Monoclinic AuCdGaTe3 from first principles

AuCdGaTe3 was modelled from AgCdGaTe3 (Cm; itself a constructed crystal) by replacing Ag by Au.

We optimised the atoms and lattice with plane-wave PBEsol in our DFT code, keeping the symmetry. We then ran the hybrid HSE06 (VASP) on the result. For comparison we relaxed it with the machine-learned potential MACE-MPA-0.

Computing times, on virtual CPUs of a shared AMD EPYC server
Method | k-points | One run
PBEsol (our DFT code) | 6×6×5 | 94 s on 1 CPU
r2SCAN (our DFT code) | 6×6×5 | 55 s on 1 CPU
HSE06 (VASP) | 4×4×3 | not given
MACE-MPA-0 | n/a | under 1 s on 1 CPU
One run is the wall time to compute the 6-atom cell from scratch, at fixed geometry with those k-points, plus any analysis of its bands, orbitals and charges, which differs between methods.

Spin-orbit coupling is left out of the properties listed below, though the crystal holds Te.

The crystal is monoclinic (Cm). Its primitive cell in JSON:
{"lattice_angstrom": [[-4.6409, 2.2326, -5.684], [-4.6409, -2.2326, -5.684], [-2.7083, 0.0, 5.6877]], "species": ["Ga", "Au", "Cd", "Te", "Te", "Te"], "fractional": [[0.6604, 0.6604, 0.6828], [0.001, 0.0009, 0.9975], [0.3276, 0.3276, 0.3347], [0.1566, 0.1566, 0.4327], [0.5005, 0.5003, 0.7624], [0.8293, 0.8294, 0.0683]]}

Cd has 4 Te at 2.80 to 2.83 Å; Ga has 4 Te at 2.60 to 2.72 Å.

At 0 K, PBEsol finds no imaginary vibration at the zone centre.

Property | Method and value
Band gap (eV) | PBEsol gives 0.00, HSE06 gives 0.20
Formation energy (eV/atom) | PBEsol gives −0.225, MACE-MPA-0 gives −0.325
Volume per atom (Å³) | PBEsol gives 31.10, MACE-MPA-0 gives 33.07
Bulk modulus (GPa) | PBEsol gives 49, MACE-MPA-0 gives 40
Shear modulus (GPa) | PBEsol gives 17, MACE-MPA-0 gives 12
Debye temperature from elasticity (K) | PBEsol gives 168, MACE-MPA-0 gives 146

It has no band gap in PBEsol.